Relaxed structures from a DFT study of B on C's site at the Si core of the basal 90° Shockley partial in SiC (P63mc)

They can include metastable forms and reference structures, such as a clean host or a free molecule. Learned potentials proposed many of the starting structures, and made any amorphous part.

The defect in the dipole's cell (BC447Si448, charge -1), relaxed in r2SCAN:
896
Lattice="19.5304 -20.1947 -1.4829 17.7455 20.1947 1.5496 0 0 12.3107" pbc="T T T"
C 7.012 -2.98 -0.085
Si 5.334 -2.254 -0.105
C 19.108 -17.969 -0.036
Si 20.903 -17.345 -0.036
C 20.986 -15.451 -0.012
C 15.691 -15.423 -0.016
Si 17.464 -14.802 -0.01
Si 22.778 -14.826 -0.004
C 17.5 -12.907 0.013
C 22.815 -12.921 0.023
Si 15.737 -12.276 0.014
Si 21.043 -12.285 0.021
Si 26.389 -12.312 0.046
C 10.428 -10.416 0.024
C 15.736 -10.396 0.033
C 21.052 -10.391 0.04
Si 13.962 -9.78 0.033
Si 19.272 -9.759 0.041
Si 24.62 -9.745 0.049
C 8.647 -7.952 0.005
Si 10.419 -7.358 0.038
C 31.817 -5.317 0.026
Si 6.934 -4.853 -0.033
Si 28.185 -4.569 0.031
C 33.75 -2.811 -0.005
C 28.175 -2.602 0.03
Si 31.979 -2.15 -0.024
C 26.399 -10.397 0.052
C 13.94 -7.901 0.052
C 19.248 -7.863 0.061
C 24.615 -7.83 0.064
C 29.976 -7.832 0.053
Si 15.695 -7.259 0.061
Si 21.021 -7.229 0.067
Si 26.401 -7.171 0.063
C 10.411 -5.509 0.062
C 15.641 -5.375 0.086
C 20.963 -5.339 0.089
C 26.383 -5.253 0.079
Si 12.137 -4.82 0.085
Si 17.39 -4.727 0.092
Si 22.734 -4.691 0.095
C 12.082 -2.935 0.133
C 17.272 -2.835 0.117
C 22.605 -2.798 0.131
Si 15.479 -2.219 0.126
Si 20.787 -2.188 0.123
Si 26.228 -2.079 0.127
C 20.568 -0.303 0.143
Si 18.766 0.322 0.132
Si 10.32 -2.408 0.157
C 15.252 -0.334 0.154
Si 13.426 0.278 0.199
Si 24.047 0.368 0.194
C 25.843 -0.217 0.299
C 9.897 -0.574 0.453
C 8.309 -0.559 1.1
C 29.625 -0.192 1.304
C 4.439 -2.876 1.446
Si 7.89 -2.392 1.441
Si 2.716 -2.214 1.449
C 2.935 -0.318 1.409
Si 4.761 0.293 1.363
Si 31.415 0.384 1.423
C 4.94 2.184 1.428
Si 6.779 2.768 1.438
Si 18.247 -17.333 1.505
C 23.659 -15.471 1.53
C 18.33 -15.44 1.526
Si 14.833 -14.777 1.527
Si 20.111 -14.812 1.531
C 14.857 -12.893 1.549
Si 7.766 -7.352 1.538
C 7.779 -5.495 1.521
C 31.006 -2.757 1.529
Si 34.676 -2.185 1.524
Si 29.207 -2.052 1.505
C 34.889 -0.29 1.488
Si 36.688 0.333 1.499
C 31.589 2.276 1.497
Si 33.361 2.881 1.51
Si 28.166 3.02 1.525
C 6.821 4.676 1.494
C 28.178 4.871 1.541
Si 29.948 5.45 1.538
C 12.208 9.776 1.55
Si 10.431 10.439 1.544
C 15.801 12.31 1.529
C 21.1 12.283 1.533
Si 17.584 12.932 1.526
Si 22.871 12.886 1.535
Si 12.241 12.977 1.527
C 17.647 14.825 1.504
C 22.909 14.763 1.51
Si 14.1 15.487 1.502
Si 19.436 15.452 1.499
C 19.558 17.349 1.467
Si 17.814 17.996 1.468
C 20.152 -12.912 1.555
C 25.489 -12.945 1.577
Si 13.091 -12.273 1.551
Si 18.384 -12.283 1.555
Si 23.713 -12.293 1.567
C 13.087 -10.406 1.568
C 18.388 -10.394 1.575
C 23.725 -10.388 1.583
Si 11.312 -9.808 1.566
Si 16.613 -9.765 1.576
Si 21.943 -9.752 1.583
Si 27.292 -9.743 1.594
C 11.301 -7.946 1.577
C 16.586 -7.875 1.597
C 21.927 -7.85 1.602
C 27.296 -7.817 1.601
Si 13.052 -7.299 1.593
Si 18.351 -7.242 1.603
Si 23.708 -7.206 1.606
Si 29.082 -7.168 1.588
C 13.017 -5.425 1.62
C 18.291 -5.355 1.626
C 23.663 -5.308 1.628
C 29.096 -5.238 1.577
Si 9.541 -4.918 1.602
Si 14.75 -4.753 1.63
Si 20.051 -4.713 1.632
Si 30.926 -4.658 1.561
Si 25.447 -4.641 1.628
C 10.509 2.085 1.649
C 21.247 2.23 1.647
C 26.43 2.391 1.639
Si 12.303 2.77 1.648
Si 17.7 2.837 1.642
Si 22.987 2.875 1.646
C 12.237 4.672 1.605
C 17.613 4.726 1.612
C 22.92 4.761 1.611
Si 8.627 5.289 1.561
Si 14.02 5.332 1.604
Si 19.379 5.365 1.608
Si 24.663 5.429 1.597
C 8.637 7.219 1.555
C 13.992 7.239 1.579
C 19.339 7.258 1.584
C 24.642 7.301 1.578
C 29.954 7.321 1.559
Si 12.205 7.865 1.569
Si 17.559 7.88 1.579
Si 22.869 7.893 1.58
Si 28.179 7.92 1.562
C 17.551 9.771 1.557
C 22.856 9.766 1.563
Si 15.776 10.408 1.55
Si 21.089 10.396 1.556
Si 26.397 10.379 1.566
C 9.557 -3.088 1.667
C 14.648 -2.86 1.662
C 19.926 -2.821 1.658
C 25.347 -2.742 1.67
Si 12.866 -2.261 1.682
Si 18.121 -2.202 1.658
Si 23.485 -2.157 1.669
C 17.915 -0.316 1.672
C 23.217 -0.277 1.722
Si 16.104 0.309 1.684
Si 21.418 0.337 1.683
C 15.936 2.202 1.651
C 12.575 -0.378 1.765
Si 10.704 0.185 1.892
Si 26.625 0.542 1.881
Si 7.493 0.207 2.747
Si 28.836 0.548 2.805
C 5.622 -0.36 2.874
C 19.107 -17.969 3.041
Si 20.903 -17.345 3.041
Si 6.935 -4.853 3.045
C 7.012 -2.98 2.993
Si 5.334 -2.254 2.973
C 32.244 -0.262 2.975
Si 2.076 0.321 2.957
Si 34.04 0.348 3.02
C 7.686 2.105 2.967
C 2.244 2.213 2.98
C 34.209 2.24 3.046
C 29.008 2.398 3.042
Si 4.057 2.827 2.975
Si 30.767 2.942 3.043
Si 5.931 5.334 3.034
C 14.98 14.84 3.044
C 20.291 14.807 3.043
Si 22.071 15.422 3.04
Si 16.78 15.466 3.039
C 16.903 17.363 3.014
C 20.986 -15.451 3.066
C 15.691 -15.423 3.062
Si 17.463 -14.802 3.068
Si 22.778 -14.826 3.073
C 17.5 -12.907 3.09
C 22.816 -12.921 3.1
Si 15.737 -12.276 3.091
Si 21.043 -12.285 3.098
Si 26.39 -12.312 3.123
C 10.428 -10.416 3.102
C 15.736 -10.396 3.111
C 21.052 -10.39 3.118
C 26.399 -10.395 3.129
Si 13.962 -9.78 3.111
Si 19.273 -9.759 3.118
Si 24.62 -9.744 3.127
C 8.647 -7.952 3.083
C 13.939 -7.901 3.129
C 19.249 -7.863 3.139
C 24.615 -7.829 3.142
C 29.975 -7.827 3.128
Si 10.419 -7.358 3.115
Si 15.695 -7.259 3.139
Si 21.022 -7.229 3.144
Si 26.401 -7.172 3.144
C 10.411 -5.509 3.14
C 31.817 -5.317 3.103
Si 28.183 -4.572 3.113
C 33.743 -2.811 3.068
C 28.173 -2.6 3.077
Si 31.97 -2.151 3.053
Si 9.545 2.693 3.139
C 9.528 4.626 3.118
C 14.935 4.71 3.149
C 25.544 4.832 3.137
C 30.813 4.818 3.071
Si 11.32 5.298 3.133
Si 16.709 5.353 3.146
Si 22.03 5.38 3.146
Si 27.3 5.466 3.09
C 11.311 7.22 3.11
C 16.671 7.252 3.121
C 21.995 7.267 3.122
C 27.294 7.328 3.1
Si 9.531 7.867 3.095
Si 14.885 7.873 3.114
Si 20.22 7.883 3.119
Si 25.519 7.911 3.113
C 9.537 9.787 3.083
C 14.883 9.772 3.093
C 20.208 9.767 3.098
C 25.51 9.773 3.106
Si 13.105 10.418 3.086
Si 18.438 10.404 3.092
Si 23.737 10.385 3.099
C 13.129 12.328 3.069
C 18.459 12.299 3.069
C 23.739 12.259 3.079
Si 14.92 12.945 3.064
Si 20.234 12.918 3.067
C 15.641 -5.375 3.164
C 20.965 -5.338 3.166
C 26.383 -5.254 3.158
Si 12.137 -4.82 3.163
Si 17.389 -4.728 3.169
Si 22.737 -4.691 3.174
C 12.082 -2.935 3.211
C 17.271 -2.835 3.194
C 22.615 -2.798 3.204
Si 10.32 -2.408 3.234
Si 15.478 -2.219 3.204
Si 20.79 -2.188 3.198
Si 26.227 -2.076 3.211
C 15.251 -0.334 3.232
C 20.573 -0.303 3.218
Si 18.768 0.322 3.208
C 13.244 2.17 3.2
C 18.603 2.215 3.184
C 23.866 2.26 3.192
Si 15.018 2.818 3.185
Si 20.357 2.85 3.181
Si 25.571 2.968 3.176
C 20.274 4.737 3.152
Si 13.425 0.278 3.277
Si 24.049 0.367 3.275
C 25.843 -0.218 3.38
C 9.896 -0.574 3.53
C 8.309 -0.559 4.178
C 29.626 -0.193 4.376
Si 4.761 0.293 4.441
C 4.44 -2.876 4.524
Si 7.89 -2.392 4.519
Si 2.716 -2.214 4.527
C 2.935 -0.318 4.487
Si 31.415 0.384 4.5
C 4.94 2.184 4.506
Si 6.779 2.768 4.515
C 19.56 17.349 4.545
Si 17.816 17.996 4.546
C 18.013 19.892 4.519
Si 18.247 -17.333 4.582
C 23.659 -15.471 4.608
C 18.331 -15.44 4.603
Si 14.834 -14.776 4.605
Si 20.112 -14.811 4.608
C 14.858 -12.893 4.627
C 20.152 -12.912 4.632
Si 13.091 -12.273 4.629
Si 18.384 -12.282 4.633
Si 23.713 -12.293 4.644
C 13.087 -10.406 4.646
Si 11.312 -9.808 4.644
Si 7.766 -7.352 4.616
C 7.779 -5.495 4.598
Si 30.926 -4.658 4.639
C 31.005 -2.757 4.603
Si 34.676 -2.186 4.599
Si 29.206 -2.053 4.573
C 34.888 -0.29 4.563
Si 36.687 0.333 4.575
C 31.589 2.276 4.574
Si 33.361 2.881 4.588
Si 28.166 3.022 4.602
C 6.821 4.676 4.571
C 28.178 4.872 4.617
Si 8.627 5.288 4.638
Si 29.948 5.45 4.616
C 8.636 7.219 4.632
C 29.954 7.321 4.636
Si 12.204 7.866 4.647
Si 28.179 7.92 4.64
C 12.208 9.777 4.628
C 17.551 9.771 4.634
C 22.856 9.766 4.64
Si 10.43 10.44 4.621
Si 15.777 10.408 4.628
Si 21.089 10.396 4.634
Si 26.397 10.379 4.644
C 15.802 12.309 4.606
C 21.1 12.283 4.611
Si 17.585 12.932 4.604
Si 22.871 12.886 4.612
Si 12.243 12.976 4.605
C 17.648 14.824 4.582
C 22.909 14.763 4.588
Si 14.101 15.486 4.578
Si 19.436 15.452 4.577
C 25.489 -12.945 4.654
C 18.388 -10.394 4.653
C 23.725 -10.388 4.661
Si 16.613 -9.765 4.654
Si 21.943 -9.752 4.661
Si 27.292 -9.743 4.672
C 11.301 -7.946 4.655
C 16.586 -7.875 4.674
C 21.927 -7.85 4.68
C 27.296 -7.817 4.679
Si 13.052 -7.299 4.67
Si 18.35 -7.242 4.681
Si 23.708 -7.206 4.686
Si 29.082 -7.168 4.667
C 13.017 -5.425 4.698
C 18.291 -5.355 4.703
C 23.663 -5.309 4.706
C 29.096 -5.238 4.652
Si 9.541 -4.918 4.68
Si 14.75 -4.753 4.707
Si 20.051 -4.713 4.709
Si 25.447 -4.641 4.712
C 9.557 -3.088 4.744
C 14.648 -2.86 4.74
C 19.925 -2.821 4.732
C 25.347 -2.743 4.747
Si 18.121 -2.202 4.733
Si 23.485 -2.158 4.748
C 17.915 -0.316 4.748
C 10.509 2.085 4.726
C 15.936 2.202 4.729
C 21.247 2.23 4.725
C 26.43 2.39 4.717
Si 12.303 2.769 4.726
Si 17.7 2.837 4.719
Si 22.988 2.875 4.725
C 12.237 4.672 4.682
C 17.613 4.726 4.69
C 22.92 4.761 4.689
Si 14.02 5.332 4.682
Si 19.379 5.365 4.686
Si 24.664 5.428 4.675
C 13.992 7.239 4.656
C 19.339 7.258 4.661
C 24.642 7.3 4.656
Si 17.559 7.88 4.656
Si 22.869 7.893 4.657
Si 12.866 -2.261 4.76
C 12.575 -0.378 4.843
C 23.217 -0.278 4.8
Si 16.104 0.308 4.761
Si 21.418 0.337 4.761
Si 10.704 0.185 4.97
Si 26.628 0.542 4.966
Si 7.493 0.207 5.825
Si 28.843 0.555 5.88
C 5.622 -0.36 5.952
Si 2.075 0.321 6.035
C 7.686 2.105 6.045
C 19.107 -17.969 6.118
Si 20.903 -17.345 6.119
C 20.986 -15.451 6.143
C 15.692 -15.421 6.139
Si 17.464 -14.801 6.146
Si 6.934 -4.853 6.122
C 7.012 -2.98 6.071
C 33.75 -2.811 6.14
C 28.179 -2.599 6.122
Si 5.334 -2.254 6.051
Si 31.978 -2.152 6.129
C 32.249 -0.261 6.05
Si 34.041 0.349 6.096
C 2.244 2.213 6.058
C 34.21 2.241 6.123
C 29.009 2.404 6.116
Si 4.057 2.827 6.053
Si 30.768 2.945 6.121
C 30.813 4.82 6.149
Si 5.931 5.334 6.111
C 13.129 12.327 6.146
C 18.459 12.299 6.147
Si 14.92 12.945 6.142
Si 20.234 12.918 6.145
C 14.98 14.84 6.12
C 20.291 14.807 6.121
Si 22.071 15.422 6.118
Si 16.78 15.466 6.116
C 16.903 17.363 6.089
Si 22.777 -14.826 6.15
C 17.501 -12.907 6.168
C 22.815 -12.921 6.177
Si 15.737 -12.276 6.169
Si 21.043 -12.285 6.175
Si 26.389 -12.312 6.201
C 10.428 -10.416 6.179
C 15.736 -10.396 6.188
C 21.052 -10.391 6.195
C 26.399 -10.397 6.207
Si 13.962 -9.78 6.189
Si 19.272 -9.759 6.196
Si 24.62 -9.745 6.205
C 8.647 -7.952 6.161
C 13.94 -7.901 6.207
C 19.248 -7.864 6.216
C 24.615 -7.829 6.221
C 29.976 -7.833 6.202
Si 10.419 -7.358 6.193
Si 15.695 -7.259 6.216
Si 21.021 -7.23 6.222
Si 26.401 -7.17 6.224
C 10.411 -5.509 6.217
C 15.641 -5.375 6.241
C 20.962 -5.339 6.243
C 26.384 -5.251 6.239
C 31.817 -5.318 6.179
Si 12.137 -4.82 6.24
Si 17.39 -4.727 6.247
Si 28.188 -4.568 6.195
Si 9.545 2.693 6.217
C 9.528 4.626 6.196
C 14.935 4.71 6.227
C 20.274 4.738 6.229
C 25.545 4.831 6.215
Si 11.32 5.298 6.211
Si 16.709 5.353 6.223
Si 22.03 5.382 6.223
Si 27.301 5.463 6.17
C 11.311 7.22 6.188
C 16.671 7.252 6.198
C 21.995 7.268 6.2
C 27.294 7.326 6.178
Si 9.531 7.867 6.172
Si 14.885 7.873 6.192
Si 20.22 7.883 6.197
Si 25.519 7.91 6.191
C 9.537 9.787 6.16
C 14.883 9.772 6.17
C 20.207 9.767 6.176
C 25.51 9.772 6.184
Si 13.105 10.418 6.164
Si 18.438 10.404 6.17
Si 23.737 10.385 6.177
C 23.739 12.258 6.157
Si 22.734 -4.691 6.252
C 12.082 -2.935 6.289
C 17.272 -2.835 6.271
C 22.604 -2.798 6.276
Si 10.32 -2.408 6.312
Si 15.479 -2.219 6.281
Si 20.786 -2.188 6.273
Si 26.228 -2.081 6.297
C 15.252 -0.334 6.309
C 20.568 -0.303 6.293
Si 18.766 0.322 6.285
C 13.244 2.17 6.277
C 18.602 2.215 6.261
C 23.865 2.261 6.271
Si 15.018 2.818 6.262
Si 20.355 2.85 6.258
Si 25.572 2.965 6.256
Si 13.426 0.278 6.354
Si 24.048 0.367 6.356
C 25.843 -0.22 6.461
C 9.897 -0.574 6.608
C 8.309 -0.559 7.256
C 29.64 -0.168 7.438
Si 4.761 0.293 7.519
C 4.439 -2.876 7.602
Si 7.89 -2.392 7.597
Si 2.715 -2.214 7.604
Si 29.222 -2.033 7.636
C 2.934 -0.318 7.565
C 34.887 -0.29 7.641
Si 31.417 0.393 7.573
C 4.94 2.184 7.583
Si 6.779 2.768 7.593
C 6.821 4.676 7.649
C 19.558 17.349 7.623
Si 17.814 17.996 7.623
C 18.012 19.892 7.596
Si 18.247 -17.333 7.66
C 23.659 -15.471 7.685
C 18.331 -15.44 7.681
Si 14.833 -14.777 7.682
Si 20.112 -14.811 7.686
C 14.857 -12.893 7.704
C 20.152 -12.912 7.71
C 25.489 -12.946 7.732
Si 13.091 -12.273 7.706
Si 18.384 -12.282 7.711
Si 23.713 -12.294 7.722
C 13.087 -10.406 7.723
C 18.388 -10.393 7.73
C 23.724 -10.391 7.738
Si 11.312 -9.808 7.721
Si 16.613 -9.765 7.732
Si 21.942 -9.754 7.738
Si 27.291 -9.744 7.749
C 11.301 -7.946 7.732
Si 7.766 -7.352 7.693
Si 13.053 -7.299 7.748
Si 29.083 -7.169 7.74
C 7.779 -5.495 7.676
C 29.1 -5.259 7.722
Si 30.92 -4.654 7.714
C 31.027 -2.755 7.666
Si 34.673 -2.185 7.677
Si 36.686 0.333 7.653
C 31.593 2.283 7.651
Si 33.363 2.884 7.665
Si 28.169 3.013 7.684
C 28.179 4.867 7.697
Si 8.627 5.289 7.716
Si 29.948 5.449 7.694
C 8.637 7.219 7.71
C 13.993 7.239 7.734
C 19.339 7.258 7.739
C 24.642 7.301 7.733
C 29.954 7.32 7.714
Si 12.205 7.865 7.725
Si 17.559 7.88 7.734
Si 22.869 7.893 7.735
Si 28.179 7.919 7.718
C 12.208 9.776 7.705
C 17.551 9.771 7.712
C 22.856 9.766 7.718
Si 10.431 10.439 7.697
Si 15.776 10.408 7.706
Si 21.089 10.396 7.711
Si 26.397 10.378 7.721
C 15.801 12.31 7.684
C 21.1 12.283 7.689
Si 17.584 12.932 7.682
Si 22.871 12.886 7.69
Si 12.241 12.976 7.681
C 17.647 14.824 7.659
C 22.909 14.763 7.666
Si 14.1 15.486 7.655
Si 19.436 15.452 7.655
C 16.586 -7.875 7.752
C 21.924 -7.852 7.757
C 27.296 -7.822 7.756
Si 18.35 -7.242 7.758
Si 23.705 -7.208 7.764
C 13.017 -5.425 7.775
C 18.291 -5.355 7.781
C 23.657 -5.313 7.783
Si 9.541 -4.918 7.757
Si 14.75 -4.753 7.785
Si 20.051 -4.713 7.787
Si 25.441 -4.639 7.794
C 9.557 -3.088 7.822
C 14.649 -2.86 7.818
C 19.927 -2.82 7.811
C 25.31 -2.744 7.816
Si 12.866 -2.261 7.838
Si 18.122 -2.202 7.812
Si 23.476 -2.159 7.819
C 17.915 -0.316 7.826
Si 16.104 0.309 7.839
Si 21.413 0.337 7.836
C 10.51 2.085 7.804
C 15.936 2.202 7.806
C 21.244 2.231 7.802
C 26.433 2.384 7.795
Si 12.303 2.769 7.803
Si 17.7 2.837 7.796
Si 22.983 2.879 7.801
C 12.237 4.672 7.76
C 17.613 4.726 7.767
C 22.918 4.764 7.765
Si 14.021 5.332 7.759
Si 19.379 5.365 7.763
Si 24.663 5.429 7.752
C 12.575 -0.378 7.92
C 23.205 -0.276 7.875
Si 10.704 0.185 8.048
Si 26.622 0.531 8.055
Si 7.493 0.207 8.902
C 5.622 -0.36 9.029
Si 28.84 0.519 8.968
C 7.012 -2.98 9.148
Si 5.334 -2.254 9.128
C 32.244 -0.257 9.129
Si 2.075 0.321 9.112
C 7.686 2.105 9.123
C 2.244 2.213 9.136
Si 4.057 2.827 9.131
C 19.107 -17.969 9.196
Si 20.903 -17.345 9.196
C 20.986 -15.451 9.221
C 15.693 -15.421 9.217
Si 17.465 -14.8 9.223
Si 22.778 -14.826 9.228
C 17.501 -12.906 9.245
Si 15.737 -12.277 9.247
C 8.647 -7.953 9.238
Si 6.934 -4.853 9.2
C 33.744 -2.809 9.223
B 28.142 -2.562 9.219
Si 31.967 -2.149 9.207
Si 34.038 0.349 9.174
C 34.211 2.242 9.201
C 29.01 2.386 9.198
Si 30.767 2.939 9.199
C 30.813 4.817 9.227
Si 5.931 5.334 9.189
Si 27.3 5.463 9.246
Si 9.531 7.868 9.25
C 9.538 9.787 9.238
C 14.883 9.772 9.248
Si 13.105 10.418 9.241
Si 18.438 10.404 9.247
C 13.128 12.328 9.224
C 18.458 12.299 9.225
C 23.739 12.258 9.234
Si 14.919 12.947 9.22
Si 20.234 12.918 9.223
C 14.978 14.842 9.199
C 20.291 14.807 9.199
Si 22.07 15.422 9.196
Si 16.778 15.466 9.194
C 16.901 17.364 9.167
C 22.816 -12.921 9.255
Si 21.043 -12.286 9.253
Si 26.389 -12.312 9.278
C 10.428 -10.416 9.257
C 15.736 -10.396 9.266
C 21.052 -10.391 9.273
C 26.398 -10.398 9.285
Si 13.962 -9.78 9.266
Si 19.272 -9.759 9.274
Si 24.617 -9.748 9.282
C 13.94 -7.901 9.285
C 19.247 -7.864 9.294
C 24.608 -7.84 9.298
C 29.974 -7.829 9.284
Si 10.419 -7.358 9.271
Si 15.695 -7.259 9.294
Si 21.021 -7.23 9.3
Si 26.392 -7.178 9.299
C 10.411 -5.509 9.295
C 15.641 -5.375 9.319
C 20.962 -5.339 9.322
C 26.366 -5.282 9.314
C 31.814 -5.315 9.258
Si 12.138 -4.82 9.318
Si 17.39 -4.727 9.325
Si 22.734 -4.692 9.329
Si 28.173 -4.575 9.266
C 17.273 -2.835 9.349
C 18.602 2.215 9.34
C 23.855 2.271 9.346
Si 9.545 2.693 9.294
Si 15.018 2.818 9.34
Si 20.355 2.85 9.336
Si 25.568 2.964 9.33
C 9.528 4.626 9.274
C 14.935 4.709 9.305
C 20.274 4.738 9.307
C 25.544 4.831 9.291
Si 11.321 5.298 9.289
Si 16.709 5.353 9.301
Si 22.03 5.381 9.301
C 11.311 7.22 9.266
C 16.671 7.252 9.276
C 21.995 7.268 9.278
C 27.294 7.326 9.255
Si 14.885 7.873 9.27
Si 20.22 7.883 9.274
Si 25.519 7.91 9.268
C 20.207 9.767 9.254
C 25.51 9.772 9.262
Si 23.737 10.385 9.254
C 12.082 -2.935 9.366
C 22.609 -2.798 9.36
Si 10.32 -2.408 9.39
Si 15.479 -2.219 9.359
Si 20.789 -2.187 9.354
Si 26.195 -2.056 9.369
C 15.252 -0.334 9.387
C 20.569 -0.302 9.373
Si 13.426 0.278 9.432
Si 18.767 0.322 9.364
Si 24.027 0.381 9.43
C 13.244 2.17 9.355
C 25.793 -0.194 9.536
C 9.897 -0.574 9.686
C 8.309 -0.559 10.333
C 2.934 -0.318 10.642
C 29.655 -0.17 10.553
Si 4.761 0.293 10.596
Si 18.247 -17.333 10.738
C 4.439 -2.876 10.679
Si 7.89 -2.392 10.674
Si 2.715 -2.214 10.682
Si 29.224 -2.039 10.746
C 34.886 -0.29 10.719
Si 36.686 0.333 10.731
Si 31.426 0.393 10.662
C 4.94 2.184 10.661
C 31.596 2.283 10.731
Si 6.779 2.768 10.67
Si 33.364 2.885 10.743
C 6.821 4.676 10.726
C 17.646 14.825 10.737
C 22.909 14.763 10.743
Si 14.096 15.489 10.734
Si 19.435 15.452 10.732
C 19.558 17.349 10.7
Si 17.813 17.996 10.701
C 18.011 19.892 10.674
C 23.659 -15.471 10.763
C 18.331 -15.44 10.759
Si 14.833 -14.777 10.76
Si 20.112 -14.811 10.764
C 14.857 -12.893 10.782
C 20.152 -12.913 10.788
C 25.489 -12.946 10.81
Si 13.091 -12.273 10.784
Si 18.384 -12.282 10.789
Si 23.713 -12.294 10.8
C 13.087 -10.406 10.801
C 18.388 -10.394 10.809
C 23.724 -10.391 10.817
Si 11.312 -9.808 10.799
Si 16.613 -9.765 10.809
Si 21.942 -9.754 10.816
Si 27.292 -9.744 10.827
C 11.301 -7.946 10.81
C 16.586 -7.875 10.83
C 21.924 -7.851 10.836
C 27.295 -7.822 10.834
Si 7.766 -7.352 10.771
Si 13.053 -7.299 10.826
Si 18.35 -7.242 10.836
Si 23.705 -7.208 10.839
Si 29.082 -7.168 10.825
C 7.779 -5.495 10.754
C 29.098 -5.256 10.816
Si 9.541 -4.918 10.835
Si 30.92 -4.654 10.795
C 31.027 -2.756 10.774
Si 34.673 -2.185 10.756
Si 28.167 3.015 10.755
C 12.237 4.672 10.838
C 17.613 4.726 10.845
C 22.918 4.764 10.846
C 28.179 4.868 10.773
Si 8.627 5.289 10.794
Si 14.021 5.332 10.837
Si 19.379 5.365 10.841
Si 24.663 5.429 10.829
Si 29.948 5.449 10.771
C 8.637 7.219 10.788
C 13.992 7.239 10.812
C 19.339 7.258 10.817
C 24.642 7.301 10.811
C 29.954 7.32 10.792
Si 12.204 7.866 10.802
Si 17.559 7.88 10.812
Si 22.869 7.893 10.813
Si 28.179 7.919 10.795
C 12.208 9.777 10.783
C 17.551 9.771 10.79
C 22.856 9.766 10.796
Si 10.43 10.441 10.776
Si 15.776 10.409 10.783
Si 21.089 10.396 10.789
Si 26.397 10.378 10.799
C 15.801 12.31 10.762
C 21.1 12.283 10.766
Si 17.584 12.932 10.759
Si 22.871 12.886 10.768
Si 12.239 12.979 10.76
C 13.017 -5.425 10.853
C 18.291 -5.355 10.859
C 23.658 -5.312 10.861
Si 14.75 -4.753 10.863
Si 20.051 -4.713 10.865
Si 25.442 -4.639 10.857
C 9.557 -3.088 10.9
C 14.649 -2.86 10.896
C 19.927 -2.82 10.89
C 25.316 -2.742 10.913
Si 12.866 -2.261 10.915
Si 18.122 -2.202 10.89
Si 23.477 -2.158 10.908
C 17.915 -0.316 10.905
Si 16.104 0.309 10.917
Si 21.412 0.337 10.919
C 10.51 2.085 10.882
C 15.936 2.202 10.884
C 21.244 2.231 10.881
C 26.43 2.392 10.872
Si 12.303 2.769 10.881
Si 17.7 2.837 10.875
Si 22.983 2.879 10.88
C 12.575 -0.378 10.998
C 23.204 -0.276 10.958
Si 10.704 0.185 11.125
Si 26.619 0.539 11.101
Si 7.493 0.207 11.98
Si 28.842 0.547 12.034
C 5.622 -0.36 12.107
C 32.252 -0.26 12.213
Si 2.075 0.321 12.19
C 7.686 2.105 12.2
C 2.244 2.213 12.213
Si 4.057 2.827 12.208
C 16.901 17.364 12.246
Si 34.042 0.349 12.255
C 34.211 2.241 12.28
C 29.007 2.398 12.278
Si 30.767 2.942 12.276
C 30.813 4.818 12.305
Si 5.931 5.334 12.267
Si 27.3 5.464 12.323
C 11.311 7.22 12.343
C 27.294 7.326 12.333
Si 9.531 7.868 12.327
Si 14.885 7.874 12.347
Si 25.519 7.91 12.346
C 9.538 9.787 12.316
C 14.883 9.772 12.326
C 20.207 9.767 12.331
C 25.51 9.772 12.339
Si 13.105 10.419 12.319
Si 18.438 10.404 12.325
Si 23.737 10.385 12.332
C 13.128 12.329 12.301
C 18.458 12.299 12.302
C 23.739 12.259 12.312
Si 14.919 12.947 12.297
Si 20.234 12.918 12.3
C 14.978 14.842 12.276
C 20.291 14.807 12.276
Si 22.07 15.422 12.273
Si 16.778 15.466 12.272
C 13.244 2.17 12.433
C 18.602 2.215 12.418
C 23.865 2.262 12.424
Si 9.545 2.693 12.372
Si 15.018 2.818 12.418
Si 20.355 2.851 12.415
Si 25.571 2.967 12.407
C 9.528 4.626 12.351
C 14.935 4.71 12.382
C 20.274 4.738 12.385
C 25.544 4.832 12.37
Si 11.321 5.298 12.366
Si 16.709 5.353 12.379
Si 22.03 5.382 12.38
C 16.671 7.252 12.354
C 21.995 7.268 12.356
Si 20.219 7.883 12.352
C 18.012 19.892 13.752
